Relaxed surfaces of Zr3C2Si2 (P-3m1)

Miller indices refer to the conventional cell with roughly a = 3.3 Å, c = 11.6 Å. A slab's termination, or an adsorbate's site, needn't be the most stable one. Unless it was free, the lattice is the bulk crystal's, which may come from another functional.

A (10-12) slab (10 C, 10 Si and 15 Zr atoms), relaxed in PBEsol with the first 11 atoms held:
35
Lattice="3.2714 0 0 0 12.9933 0 0 0 26.3145" pbc="T T F"
Si 1.636 5.067 11.112
Zr 0 7.343 11.166
Zr 1.636 12.466 12.599
Si 0 1.749 12.653
C 0 10.951 12.914
Zr 1.636 9.287 13.157
C 0 7.622 13.4
Si 0 3.831 13.662
Zr 1.636 6.107 13.715
Zr 0 11.231 15.149
Si 1.636 0.513 15.202
Zr 1.636 1.781 7.501
C 0 0.306 7.711
Zr 1.636 11.685 8.119
Si 0 3.836 8.209
C 0 10.029 8.268
Zr 1.636 8.554 8.612
Si 0 6.118 8.739
Zr 0 0.724 10.029
Si 1.636 2.999 10.019
C 1.636 12.159 10.327
Zr 0 10.51 10.615
C 1.636 8.843 10.823
C 1.636 9.73 15.492
Zr 0 8.064 15.699
C 1.636 6.414 15.987
Si 1.636 2.581 16.295
Zr 0 4.856 16.286
Si 0 12.456 17.575
Zr 1.636 10.019 17.703
C 0 8.544 18.047
Si 0 1.744 18.105
Zr 1.636 6.889 18.195
C 0 5.274 18.603
Zr 1.636 3.799 18.813

A (10-11) slab (8 C, 8 Si and 12 Zr atoms), relaxed in PBEsol with the first 10 atoms held:
28
Lattice="3.2714 0 0 1.6357 12.031 0 0 0 25.6988" pbc="T T F"
C 1.636 0.241 10.883
Zr 1.636 10.697 11.473
C 3.271 9.121 12.063
Si 3.271 3.223 12.577
Zr 1.636 7.708 12.692
Zr 1.636 0.987 13.007
Si 3.271 5.472 13.122
C 1.636 11.605 13.636
Zr 3.271 10.03 14.226
C 1.636 8.454 14.816
Zr 1.637 2.575 7.872
C 3.272 1.084 8.123
Si 3.272 4.728 8.762
Zr 3.272 11.503 8.774
C 1.636 9.883 9.246
Zr 3.271 8.479 9.863
Zr 3.272 1.7 10.334
Si 1.636 6.126 10.339
Si 1.636 3.848 10.415
Si 1.635 4.847 15.284
Si 1.635 2.569 15.36
Zr 3.271 6.996 15.365
Zr 3.272 0.216 15.836
C 3.271 10.844 16.452
Si 3.271 3.967 16.937
Zr 1.635 9.223 16.925
C 3.271 7.611 17.576
Zr 1.635 6.121 17.827

A (10-13) slab (10 C, 10 Si and 15 Zr atoms), relaxed in PBEsol with the first 14 atoms held:
35
Lattice="3.2714 0 0 1.6357 14.4555 0 0 0 26.0475" pbc="T T F"
Si 1.636 0.668 11.673
Zr 3.271 2.898 12.127
C 1.636 4.445 12.083
Zr 3.271 6.126 12.138
Zr 3.271 9.354 12.149
C 1.636 7.808 12.193
Si 1.636 11.585 12.603
Si 1.636 13.457 13.964
Zr 1.636 1.232 14.418
C 3.271 2.779 14.375
Zr 1.636 4.46 14.43
Zr 1.636 7.688 14.441
C 3.271 6.142 14.484
Si 3.271 9.919 14.895
C 1.636 7.755 7.487
C 1.636 11.074 7.503
Zr 3.272 6.311 7.569
Zr 3.272 9.448 7.619
Zr 3.272 12.573 7.558
Si 3.271 0.028 8.582
Si 3.272 2.179 9.502
C 3.271 6.09 9.746
Zr 1.636 4.525 9.847
Zr 1.636 7.799 9.871
C 3.271 9.477 9.869
Zr 1.635 11.054 9.851
Si 3.271 13.305 10.233
Si 3.271 11.943 15.965
C 1.636 1.08 16.728
Zr 3.271 2.784 16.653
Zr 3.271 5.98 16.709
Zr 1.636 14 16.702
C 1.636 4.497 16.824
Si 1.636 9.101 16.787
Si 1.634 11.288 17.821

A (0001) slab (4 C, 4 Si and 6 Zr atoms), relaxed in PBEsol with the first 6 atoms held:
14
Lattice="3.2714 0 0 0 5.6663 0 0 0 26.6927" pbc="T T F"
Zr 0 0 12.189
Zr 1.636 2.833 12.189
C 1.636 0.944 13.581
C 0 3.778 13.581
Zr 0 1.889 14.807
Zr 1.636 4.722 14.807
Si 0 0.078 7.595
Zr 1.636 0.943 9.586
Zr 0 3.776 9.555
C 0 1.897 10.804
C 1.636 4.704 10.752
Si 0 0.198 16.928
Si 1.636 2.722 16.861
Si 1.636 4.659 18.234
